Relaxed surfaces of TaK3Te4 (I-43m)

Miller indices refer to the conventional cell with roughly a = 8.6 Å. A slab's termination, or an adsorbate's site, needn't be the most stable one. Unless it was free, the lattice is the bulk crystal's, which may come from another functional.

A (100) slab (9 K, 3 Ta and 12 Te atoms), relaxed in r2SCAN+rVV10 with the first 8 atoms held:
24
Lattice="8.4587 0 0 0 8.4587 0 0 0 27.0499" pbc="T T F"
Te 5.745 2.714 12.009
Te 2.714 5.745 12.009
K 0 0 13.525
K 4.229 0 13.525
K 0 4.229 13.525
Ta 4.229 4.229 13.525
Te 2.714 2.714 15.041
Te 5.745 5.745 15.041
Te 6.941 1.517 7.836
Te 1.517 6.941 7.836
Ta 0 0 9.309
K 4.229 4.229 9.291
K 4.229 0 9.401
K 0 4.229 9.401
Te 1.535 1.535 10.827
Te 6.924 6.924 10.827
Te 6.924 1.535 16.223
Te 1.535 6.924 16.223
K 4.229 0 17.649
K 0 4.229 17.649
Ta 0 0 17.741
K 4.229 4.229 17.759
Te 1.517 1.517 19.213
Te 6.941 6.941 19.213

A (110) slab (9 K, 3 Ta and 12 Te atoms), relaxed in r2SCAN+rVV10:
24
Lattice="7.3254 0 0 -2.4418 6.9065 0 0 0 33.5035" pbc="T T F"
K 4.649 1.215 8.12
Te 1.348 2.295 8.585
Te 4.959 3.411 10.638
Ta 2.344 3.475 10.699
Te 1.595 5.987 10.77
K -2.213 6.787 10.895
Te 1.559 2.29 12.915
K 4.945 1.822 13.701
K 0.137 5.268 13.826
Te 4.094 5.745 14.601
Ta 0.066 0.085 16.752
Te 2.691 0.116 16.752
Te -0.831 2.55 16.752
K 2.514 3.538 16.752
Te 4.094 5.745 18.902
K 0.137 5.268 19.678
K 4.945 1.822 19.802
Te 1.559 2.29 20.589
K -2.213 6.787 22.609
Te 1.595 5.987 22.734
Ta 2.344 3.475 22.805
Te 4.959 3.411 22.865
Te 1.348 2.295 24.918
K 4.649 1.215 25.383

A (310) slab (12 K, 4 Ta and 16 Te atoms), relaxed in r2SCAN+rVV10 with the first 12 atoms held:
32
Lattice="8.4587 0 0 -4.2293 13.3743 0 0 0 27.4188" pbc="T T F"
Te -1.516 6.308 11.614
K 0 0 12.372
Ta 4.229 0 12.372
Te 2.714 7.066 13.13
Te 1.516 11.457 13.331
K 0 4.012 13.709
K 4.229 4.012 13.709
Te -2.714 9.942 14.088
Te 2.714 0.959 14.289
K 0 8.025 15.047
Ta 4.229 8.025 15.047
Te 6.943 1.716 15.805
Te -0.814 4.549 7.778
Te 2.1 7.193 9.103
K 4.517 4.513 9.257
Ta 0.344 5.389 9.874
Te -1.473 12.339 10.513
K 4.644 8.874 10.802
Te 1.645 3.365 10.92
K 0.225 9.33 10.947
Te 5.752 1.874 11.439
Te 5.799 6.121 15.988
K -0.3 11.801 16.158
K 4.015 12.032 16.168
Te 1.504 4.451 16.898
Te 2.68 8.869 17.09
K 4.055 2.243 17.494
Ta -0.14 2.593 17.832
K -0.349 6.651 18.588
Te 1.234 0.604 18.795
K 3.942 5.994 18.778
Te 6.671 3.654 19.593

A (111) slab (15 K, 5 Ta and 20 Te atoms), relaxed in r2SCAN+rVV10 with the first 16 atoms held:
40
Lattice="11.9623 0 0 5.9812 10.3597 0 0 0 28.8274" pbc="T T F"
Te 11.962 2.475 12.664
Te 8.125 9.122 12.664
Te 15.8 9.122 12.664
Ta 0 0 13.539
K 5.981 0 13.539
K 2.991 5.18 13.539
K 8.972 5.18 13.539
Te 11.962 6.906 13.722
Te 3.838 2.216 15.105
Te 8.125 2.216 15.105
Te 5.981 5.928 15.105
Ta 5.981 3.453 15.98
K 11.962 3.453 15.98
K 8.972 8.633 15.98
K 14.953 8.633 15.98
Te 0 0 16.164
Te 3.811 2.2 7.957
Te 8.152 2.2 7.957
Te 5.981 5.96 7.957
K 11.962 3.526 8.553
K 9.035 8.597 8.553
K 14.89 8.597 8.553
Ta 5.981 3.453 8.744
Te 9.823 5.671 10.228
Te 14.102 5.671 10.228
Te 11.962 9.377 10.228
Ta 11.962 6.906 11.105
K 3.115 1.798 11.297
K 8.848 1.798 11.297
K 5.981 6.763 11.297
Te 5.981 3.453 11.4
Te 9.769 5.64 17.606
Te 14.156 5.64 17.606
Te 11.962 9.439 17.606
K 3.119 1.801 18.439
K 8.843 1.801 18.439
K 5.981 6.758 18.439
Ta 11.962 6.906 18.442
Te 5.981 3.453 18.582
Te 11.962 6.906 20.968
